Relaxed surfaces of NbW4 (R-3m)

Miller indices refer to the conventional cell with roughly a = 4.5 Å, c = 13.8 Å. A slab's termination, or an adsorbate's site, needn't be the most stable one. Unless it was free, the lattice is the bulk crystal's, which may come from another functional.

A (11-20) slab with H added as an adsorbate (HNb8W32), relaxed in RPBE with the first 20 atoms held:
41
Lattice="-3.8814 6.8615 0 -6.7925 -6.8615 0 0 0 21.6071" pbc="T T F"
Nb -5.337 0 6.088
Nb 0 0 6.088
W -7.273 -4.091 6.231
W -4.856 -2.771 6.231
W -7.797 -1.381 6.248
W -2.46 -1.381 6.248
W -8.214 1.381 6.248
W -2.877 1.381 6.248
W -5.818 2.771 6.231
W -3.401 4.091 6.231
W -5.838 -4.82 8.403
Nb -3.396 -3.431 8.431
W -6.291 -2.042 8.403
W -9.215 -0.677 8.405
W -3.878 -0.677 8.405
W -6.796 0.677 8.405
W -1.459 0.677 8.405
W -4.383 2.042 8.403
Nb -1.941 3.431 8.431
W -4.836 4.82 8.403
Nb -6.791 -6.861 10.675
W -7.272 -4.108 10.703
W -4.854 -2.756 10.707
W -7.782 -1.394 10.698
W -2.442 -1.382 10.706
Nb -5.335 -0.003 10.68
W -8.23 1.384 10.702
W -2.896 1.39 10.702
W -5.817 2.753 10.699
W -3.401 4.109 10.697
W -5.847 -4.837 12.859
W -6.282 -2.077 12.88
W -9.2 -0.678 12.872
W -3.868 -0.636 12.887
W -6.8 0.659 12.868
W -1.464 0.654 12.873
W -4.41 2.054 12.85
W -4.82 4.823 12.861
Nb -8.721 -3.439 13.014
Nb -7.268 3.423 13.024
H -4.634 -1.978 14.023

A (11-20) slab with H added as an adsorbate (HNb8W32), relaxed in RPBE with the first 20 atoms held:
41
Lattice="-3.8814 6.8615 0 -6.7925 -6.8615 0 0 0 21.6071" pbc="T T F"
Nb -5.337 0 6.088
Nb 0 0 6.088
W -7.273 -4.091 6.231
W -4.856 -2.771 6.231
W -7.797 -1.381 6.248
W -2.46 -1.381 6.248
W -8.214 1.381 6.248
W -2.877 1.381 6.248
W -5.818 2.771 6.231
W -3.401 4.091 6.231
W -5.838 -4.82 8.403
Nb -3.396 -3.431 8.431
W -6.291 -2.042 8.403
W -9.215 -0.677 8.405
W -3.878 -0.677 8.405
W -6.796 0.677 8.405
W -1.459 0.677 8.405
W -4.383 2.042 8.403
Nb -1.941 3.431 8.431
W -4.836 4.82 8.403
W -7.275 -4.106 10.701
W -4.857 -2.752 10.7
W -7.778 -1.388 10.7
W -2.443 -1.39 10.705
Nb -5.339 0.001 10.674
Nb -0.001 -0.001 10.682
W -8.234 1.395 10.706
W -2.898 1.382 10.702
W -5.818 2.754 10.699
W -3.4 4.105 10.7
W -5.852 -4.783 12.868
W -6.291 -2.048 12.854
W -9.206 -0.669 12.888
W -3.871 -0.665 12.876
W -1.474 0.64 12.891
W -6.796 0.671 12.874
W -4.389 2.036 12.861
W -4.825 4.778 12.856
Nb -3.404 -3.437 13.016
Nb -1.95 3.437 13.012
H -6.534 -6.221 13.96

A (11-20) slab with H added as an adsorbate (HNb8W32), relaxed in RPBE with the first 20 atoms held:
41
Lattice="-3.8814 6.8615 0 -6.7925 -6.8615 0 0 0 21.6071" pbc="T T F"
Nb -5.337 0 6.088
Nb 0 0 6.088
W -7.273 -4.091 6.231
W -4.856 -2.771 6.231
W -7.797 -1.381 6.248
W -2.46 -1.381 6.248
W -8.214 1.381 6.248
W -2.877 1.381 6.248
W -5.818 2.771 6.231
W -3.401 4.091 6.231
W -5.838 -4.82 8.403
Nb -3.396 -3.431 8.431
W -6.291 -2.042 8.403
W -9.215 -0.677 8.405
W -3.878 -0.677 8.405
W -6.796 0.677 8.405
W -1.459 0.677 8.405
W -4.383 2.042 8.403
Nb -1.941 3.431 8.431
W -4.836 4.82 8.403
W -7.276 -4.108 10.71
W -4.854 -2.753 10.71
W -7.777 -1.384 10.7
W -2.438 -1.386 10.7
Nb -5.338 0.001 10.674
W -8.234 1.384 10.7
W -2.899 1.386 10.7
W -5.818 2.755 10.701
W -3.401 4.106 10.701
Nb -3.88 6.861 10.674
W -5.867 -4.825 12.881
W -6.262 -2.036 12.881
W -9.205 -0.651 12.872
W -3.871 -0.66 12.875
W -6.806 0.651 12.872
W -1.466 0.66 12.875
W -4.403 2.047 12.863
W -4.816 4.814 12.863
Nb -7.249 3.444 13.013
Nb -1.969 3.418 13.013
H -6.065 -3.431 14.171

A (11-20) slab with OH added as an adsorbate (HNb8OW32), relaxed in RPBE with the first 20 atoms held:
42
Lattice="-3.8814 6.8615 0 -6.7925 -6.8615 0 0 0 21.6071" pbc="T T F"
Nb -5.337 0 6.088
Nb 0 0 6.088
W -7.273 -4.091 6.231
W -4.856 -2.771 6.231
W -7.797 -1.381 6.248
W -2.46 -1.381 6.248
W -8.214 1.381 6.248
W -2.877 1.381 6.248
W -5.818 2.771 6.231
W -3.401 4.091 6.231
W -5.838 -4.82 8.403
Nb -3.396 -3.431 8.431
W -6.291 -2.042 8.403
W -9.215 -0.677 8.405
W -3.878 -0.677 8.405
W -6.796 0.677 8.405
W -1.459 0.677 8.405
W -4.383 2.042 8.403
Nb -1.941 3.431 8.431
W -4.836 4.82 8.403
W -7.273 -4.109 10.702
W -4.855 -2.755 10.72
W -7.783 -1.397 10.696
W -2.443 -1.388 10.712
Nb -5.339 -0.008 10.685
W -8.227 1.385 10.705
W -2.899 1.39 10.695
W -5.817 2.747 10.69
W -3.4 4.107 10.698
Nb -3.881 6.858 10.67
W -4.425 2.041 12.847
W -5.865 -4.872 12.851
W -6.305 -2.09 12.896
W -9.2 -0.682 12.874
W -3.839 -0.597 12.897
W -1.465 0.642 12.873
W -6.811 0.674 12.865
W -4.812 4.812 12.856
Nb -8.708 -3.437 13.016
Nb -7.259 3.419 13.053
O -4.579 -2.017 14.37
H -4.648 -1.827 15.32

A (11-20) slab with OH added as an adsorbate (HNb8OW32), relaxed in RPBE with the first 20 atoms held:
42
Lattice="-3.8814 6.8615 0 -6.7925 -6.8615 0 0 0 21.6071" pbc="T T F"
Nb -5.337 0 6.088
Nb 0 0 6.088
W -7.273 -4.091 6.231
W -4.856 -2.771 6.231
W -7.797 -1.381 6.248
W -2.46 -1.381 6.248
W -8.214 1.381 6.248
W -2.877 1.381 6.248
W -5.818 2.771 6.231
W -3.401 4.091 6.231
W -5.838 -4.82 8.403
Nb -3.396 -3.431 8.431
W -6.291 -2.042 8.403
W -9.215 -0.677 8.405
W -3.878 -0.677 8.405
W -6.796 0.677 8.405
W -1.459 0.677 8.405
W -4.383 2.042 8.403
Nb -1.941 3.431 8.431
W -4.836 4.82 8.403
W -7.276 -4.117 10.688
W -4.848 -2.748 10.71
W -7.776 -1.391 10.705
W -2.444 -1.395 10.717
Nb -10.67 0.001 10.668
Nb -5.331 -0.002 10.68
W -8.224 1.396 10.707
W -2.905 1.379 10.701
W -5.819 2.744 10.697
W -3.402 4.105 10.703
W -6.347 -2.069 12.817
W -4.414 2.026 12.849
W -4.782 4.821 12.844
W -5.861 -4.801 12.853
W -9.212 -0.646 12.876
W -1.452 0.64 12.862
W -6.797 0.654 12.873
W -3.831 -0.645 12.965
Nb -1.942 3.411 13.011
Nb -7.264 3.434 13.094
O -3.767 -1.963 14.664
H -4.559 -2.077 15.219

A (01-15) slab with H added as an adsorbate (HNb8W32), relaxed in RPBE with the first 20 atoms held:
41
Lattice="2.2757 8.0458 0 -9.1028 0 0 0 0 21.6351" pbc="T T F"
Nb -4.551 3.211 6.1
Nb 0 3.211 6.1
W -4.551 6.418 6.244
W 0 6.418 6.244
W -6.827 1.569 6.253
W -2.276 1.569 6.253
W -6.827 4.87 6.252
W -2.276 4.87 6.252
W -6.827 8.042 6.268
W -2.276 8.042 6.268
Nb -6.827 0.003 8.447
Nb -2.276 0.003 8.447
W -4.551 1.621 8.444
W 0 1.621 8.444
W -6.827 3.206 8.388
W -2.276 3.206 8.388
W -4.551 4.827 8.415
W 0 4.827 8.415
W -6.827 6.428 8.424
W -2.276 6.428 8.424
W -4.549 0 10.719
W 0 0.001 10.719
W -2.275 1.618 10.75
W -4.55 3.205 10.698
W -0.005 3.204 10.691
Nb -6.828 4.821 10.691
Nb -2.275 4.823 10.69
W -4.545 6.447 10.709
W 0.001 6.444 10.709
W -6.832 1.624 10.752
W -6.846 3.262 12.888
W -2.245 3.255 12.881
W -4.532 4.846 12.886
W 0.006 4.831 12.866
W -6.837 6.452 12.882
W -2.272 6.455 12.89
W -4.556 7.989 12.879
W 0 8.002 12.885
Nb -4.543 1.601 13.045
Nb 0.006 1.616 13.042
H -5.287 3.36 14.011

A (01-15) slab with H added as an adsorbate (HNb8W32), relaxed in RPBE with the first 20 atoms held:
41
Lattice="2.2757 8.0458 0 -9.1028 0 0 0 0 21.6351" pbc="T T F"
Nb -4.551 3.211 6.1
Nb 0 3.211 6.1
W -4.551 6.418 6.244
W 0 6.418 6.244
W -6.827 1.569 6.253
W -2.276 1.569 6.253
W -6.827 4.87 6.252
W -2.276 4.87 6.252
W -6.827 8.042 6.268
W -2.276 8.042 6.268
Nb -6.827 0.003 8.447
Nb -2.276 0.003 8.447
W -4.551 1.621 8.444
W 0 1.621 8.444
W -6.827 3.206 8.388
W -2.276 3.206 8.388
W -4.551 4.827 8.415
W 0 4.827 8.415
W -6.827 6.428 8.424
W -2.276 6.428 8.424
W -9.098 0.002 10.717
W -4.552 0 10.719
W -6.821 1.623 10.747
W -2.277 1.619 10.748
W -4.55 3.203 10.692
W -0.002 3.207 10.693
Nb -6.826 4.824 10.696
Nb -2.281 4.822 10.685
W -4.549 6.449 10.714
W -0.002 6.443 10.714
W -6.803 3.255 12.897
W -2.265 3.255 12.881
W -4.526 4.835 12.865
W -0.024 4.831 12.878
W -2.265 6.45 12.89
W -6.806 6.466 12.904
W -4.551 8.007 12.887
W -0.013 8.003 12.878
Nb -4.553 1.619 13.044
Nb -0.003 1.603 13.026
H -7.533 4.843 13.961

A (01-15) slab with H added as an adsorbate (HNb8W32), relaxed in RPBE with the first 20 atoms held:
41
Lattice="2.2757 8.0458 0 -9.1028 0 0 0 0 21.6351" pbc="T T F"
Nb -4.551 3.211 6.1
Nb 0 3.211 6.1
W -4.551 6.418 6.244
W 0 6.418 6.244
W -6.827 1.569 6.253
W -2.276 1.569 6.253
W -6.827 4.87 6.252
W -2.276 4.87 6.252
W -6.827 8.042 6.268
W -2.276 8.042 6.268
Nb -6.827 0.003 8.447
Nb -2.276 0.003 8.447
W -4.551 1.621 8.444
W 0 1.621 8.444
W -6.827 3.206 8.388
W -2.276 3.206 8.388
W -4.551 4.827 8.415
W 0 4.827 8.415
W -6.827 6.428 8.424
W -2.276 6.428 8.424
W -4.552 0.002 10.724
W -0.002 0 10.724
W -6.833 1.62 10.749
W -4.55 3.202 10.694
W 0.001 3.207 10.696
Nb -6.828 4.821 10.686
Nb -2.273 4.826 10.681
W -4.552 6.443 10.709
W 0.004 6.445 10.704
W -2.273 1.622 10.753
W -6.825 3.267 12.885
W -2.263 3.263 12.906
W -4.558 4.826 12.864
W 0.001 4.845 12.868
W -2.277 6.44 12.883
W -6.827 6.452 12.89
W -4.553 7.987 12.887
W 0.002 8.004 12.905
Nb -4.572 1.614 13.032
Nb 0.044 1.614 13.038
H -2.704 1.612 13.978

A (01-15) slab with OH added as an adsorbate (HNb8OW32), relaxed in RPBE with the first 20 atoms held:
42
Lattice="2.2757 8.0458 0 -9.1028 0 0 0 0 21.6351" pbc="T T F"
Nb -4.551 3.211 6.1
Nb 0 3.211 6.1
W -4.551 6.418 6.244
W 0 6.418 6.244
W -6.827 1.569 6.253
W -2.276 1.569 6.253
W -6.827 4.87 6.252
W -2.276 4.87 6.252
W -6.827 8.042 6.268
W -2.276 8.042 6.268
Nb -6.827 0.003 8.447
Nb -2.276 0.003 8.447
W -4.551 1.621 8.444
W 0 1.621 8.444
W -6.827 3.206 8.388
W -2.276 3.206 8.388
W -4.551 4.827 8.415
W 0 4.827 8.415
W -6.827 6.428 8.424
W -2.276 6.428 8.424
W -6.829 1.616 10.747
W -4.554 3.201 10.682
W 0 3.205 10.715
Nb -6.828 4.823 10.69
Nb -2.273 4.822 10.699
W -4.551 6.443 10.705
W 0.013 6.449 10.706
W -6.821 8.043 10.713
W -2.276 8.043 10.718
W -2.279 1.622 10.757
W -6.755 3.247 12.868
W -2.343 3.253 12.9
W -4.532 4.833 12.868
W 0.037 4.863 12.902
W -6.831 6.448 12.892
W -2.287 6.464 12.876
W -4.563 8.009 12.884
W -0.003 7.982 12.871
Nb -4.537 1.605 13.043
Nb 0.017 1.588 13.068
O -0.756 3.302 14.372
H -0.922 3.437 15.32

A (01-15) slab with OH added as an adsorbate (HNb8OW32), relaxed in RPBE with the first 20 atoms held:
42
Lattice="2.2757 8.0458 0 -9.1028 0 0 0 0 21.6351" pbc="T T F"
Nb -4.551 3.211 6.1
Nb 0 3.211 6.1
W -4.551 6.418 6.244
W 0 6.418 6.244
W -6.827 1.569 6.253
W -2.276 1.569 6.253
W -6.827 4.87 6.252
W -2.276 4.87 6.252
W -6.827 8.042 6.268
W -2.276 8.042 6.268
Nb -6.827 0.003 8.447
Nb -2.276 0.003 8.447
W -4.551 1.621 8.444
W 0 1.621 8.444
W -6.827 3.206 8.388
W -2.276 3.206 8.388
W -4.551 4.827 8.415
W 0 4.827 8.415
W -6.827 6.428 8.424
W -2.276 6.428 8.424
W -4.558 0 10.718
W 0.001 0.005 10.715
W -4.54 3.201 10.704
W -0.008 3.206 10.697
Nb -6.831 4.816 10.678
Nb -2.268 4.823 10.692
W -4.554 6.442 10.706
W 0 6.446 10.712
W -6.818 1.617 10.753
W -2.281 1.626 10.765
W -4.587 4.884 12.831
W -6.825 3.259 12.872
W -0.021 4.815 12.864
W -6.814 6.443 12.884
W -2.282 6.463 12.872
W -4.551 8.016 12.886
W 0.03 7.959 12.862
Nb 0.003 1.611 13.03
W -2.255 3.24 12.971
Nb -4.542 1.605 13.121
O -3.352 2.568 14.69
H -3.795 3.222 15.261
